Relaxed crystal structures

CdNi2F7 (P21/c), relaxed in r2SCAN+U:
{"group": "P2_1/c", "cell": {"a": 7.164, "b": 7.118, "c": 9.897, "beta": 90.07}, "sites": [["Cd", "2a", 0, 0, 0], ["Cd", "2b", 0.5, 0, 0], ["Ni", "2c", 0, 0, 0.5], ["Ni", "2d", 0.5, 0, 0.5], ["Ni", "4e", 0.2486, 0.2223, 0.7565], ["F", "4e", 0.0346, 0.1521, 0.643], ["F", "4e", 0.0499, 0.2081, 0.3896], ["F", "4e", 0.2436, 0.5191, 0.3618], ["F", "4e", 0.249, 0.047, 0.1397], ["F", "4e", 0.2582, 0.584, 0.0032], ["F", "4e", 0.4449, 0.2229, 0.389], ["F", "4e", 0.4624, 0.1486, 0.6446]]}

CdNi2F7 (C2/c), relaxed in r2SCAN+U:
{"group": "I2/a", "cell": {"a": 10.287, "b": 7.39, "c": 7.039, "beta": 92.62}, "sites": [["Cd", "4a", 0, 0, 0], ["Ni", "4d", 0.25, 0.25, 0.25], ["Ni", "4b", 0, 0.5, 0], ["F", "4e", 0.25, 0.1412, 0], ["F", "8f", 0.3911, 0.43, 0.2165], ["F", "8f", 0.1144, 0.4362, 0.1974], ["F", "8f", 0.4308, 0.725, 0.9984]]}
